Relaxed crystal structures

CdPoO3 (R-3), relaxed in r2SCAN:
{"group": "R-3", "cell": {"a": 5.979, "c": 14.156}, "sites": [["Cd", "6c", 0, 0, 0.128], ["Po", "6c", 0, 0, 0.3545], ["O", "18f", 0.0739, 0.389, 0.9248]]}

CdPoO3 (R3c), relaxed in r2SCAN:
{"group": "R3c", "cell": {"a": 5.921, "c": 14.816}, "sites": [["Cd", "6a", 0, 0, 0], ["Po", "6a", 0, 0, 0.2159], ["O", "18b", 0.0549, 0.3943, 0.2931]]}

CaPoO3 (R3c), relaxed in r2SCAN:
{"group": "R3c", "cell": {"a": 6.02, "c": 14.799}, "sites": [["Ca", "6a", 0, 0, 0], ["Po", "6a", 0, 0, 0.2124], ["O", "18b", 0.0625, 0.394, 0.2908]]}

CaPoO3 (R-3), relaxed in r2SCAN:
{"group": "R-3", "cell": {"a": 6.043, "c": 14.615}, "sites": [["Ca", "6c", 0, 0, 0.1327], ["Po", "6c", 0, 0, 0.3497], ["O", "18f", 0.0179, 0.2763, 0.7411]]}

CaPoO3 (R-3), relaxed in PBE0:
{"group": "R-3", "cell": {"a": 6.049, "c": 14.752}, "sites": [["Ca", "6c", 0, 0, 0.1325], ["Po", "6c", 0, 0, 0.3464], ["O", "18f", 0.0193, 0.2756, 0.7408]]}

PbPoO3 (P21/c), relaxed in r2SCAN:
{"group": "P2_1/c", "cell": {"a": 6.144, "b": 8.044, "c": 7.657, "beta": 114.69}, "sites": [["Po", "4e", 0.5188, 0.1663, 0.3463], ["Pb", "4e", 0.0488, 0.0644, 0.7836], ["O", "4e", 0.7285, 0.3154, 0.6961], ["O", "4e", 0.2379, 0.0486, 0.1329], ["O", "4e", 0.2981, 0.0419, 0.5263]]}

SrPoO3 (R-3), relaxed in r2SCAN:
{"group": "R-3", "cell": {"a": 6.249, "c": 15.358}, "sites": [["Sr", "6c", 0, 0, 0.1283], ["Po", "6c", 0, 0, 0.3439], ["O", "18f", 0.009, 0.2668, 0.7381]]}

CaPoO3 (Pnma), relaxed in r2SCAN:
{"group": "Pnma", "cell": {"a": 6.325, "b": 8.233, "c": 5.79}, "sites": [["Ca", "4a", 0, 0, 0], ["Po", "4c", 0.0218, 0.25, 0.4895], ["O", "4c", 0.4204, 0.25, 0.6815], ["O", "8d", 0.1688, 0.5756, 0.6479]]}

SrPoO3 (Pnma), relaxed in r2SCAN:
{"group": "Pnma", "cell": {"a": 6.592, "b": 8.606, "c": 6.089}, "sites": [["Sr", "4a", 0, 0, 0], ["Po", "4c", 0.0119, 0.25, 0.4917], ["O", "4c", 0.4036, 0.25, 0.7016], ["O", "8d", 0.1623, 0.583, 0.6422]]}

CaPoO3 (Pna21), relaxed in r2SCAN:
{"group": "Pna2_1", "cell": {"a": 6.279, "b": 5.787, "c": 8.349}, "sites": [["Ca", "4a", 0.0082, 0.9976, 0.25], ["Po", "4a", 0.0446, 0.5106, -0.0352], ["O", "4a", 0.3698, 0.1247, 0.2393], ["O", "4a", 0.4161, 0.6704, 0.0077], ["O", "4a", 0.798, 0.3272, 0.8628]]}

SrPoO3 (Pna21), relaxed in r2SCAN:
{"group": "Pna2_1", "cell": {"a": 6.395, "b": 6.021, "c": 8.638}, "sites": [["Sr", "4a", 0.0344, 0.9929, 0.25], ["Po", "4a", 0.0151, 0.5107, -0.023], ["O", "4a", 0.416, 0.1098, 0.2536], ["O", "4a", 0.3675, 0.6956, 0.0219], ["O", "4a", 0.7631, 0.3268, 0.9029]]}

SrPoO3 (P212121), relaxed in r2SCAN:
{"group": "P2_12_12_1", "cell": {"a": 6.376, "b": 5.942, "c": 8.749}, "sites": [["Sr", "4a", 0.3092, 0.9785, 0.5129], ["Po", "4a", 0.2626, 0.5245, 0.2526], ["O", "4a", 0.686, 0.1227, 0.469], ["O", "4a", 0.5224, 0.6922, 0.3302], ["O", "4a", 0.921, 0.3011, 0.1968]]}
